Relaxed crystal structures

Ba3NiO4 (R-3), relaxed in r2SCANh:
{"group": "R-3", "cell": {"a": 7.84, "c": 16.616}, "sites": [["Ba", "18f", 0.0022, 0.4167, 0.2513], ["Ni", "6c", 0, 0, 0.2429], ["O", "3a", 0, 0, 0], ["O", "3b", 0, 0, 0.5], ["O", "18f", 0.0012, 0.7678, 0.2513]]}

Ba3Fe2O6 (P21/c), relaxed in r2SCAN:
{"group": "P2_1/c", "cell": {"a": 10.901, "b": 5.896, "c": 5.827, "beta": 103.93}, "sites": [["Ba", "2a", 0, 0, 0], ["Ba", "4e", 0.36, 0.9668, 0.1865], ["Fe", "4e", 0.2146, 0.4513, 0.134], ["O", "4e", 0.179, 0.2216, 0.348], ["O", "4e", 0.3911, 0.4857, 0.1956], ["O", "4e", 0.1639, 0.7015, 0.2687]]}
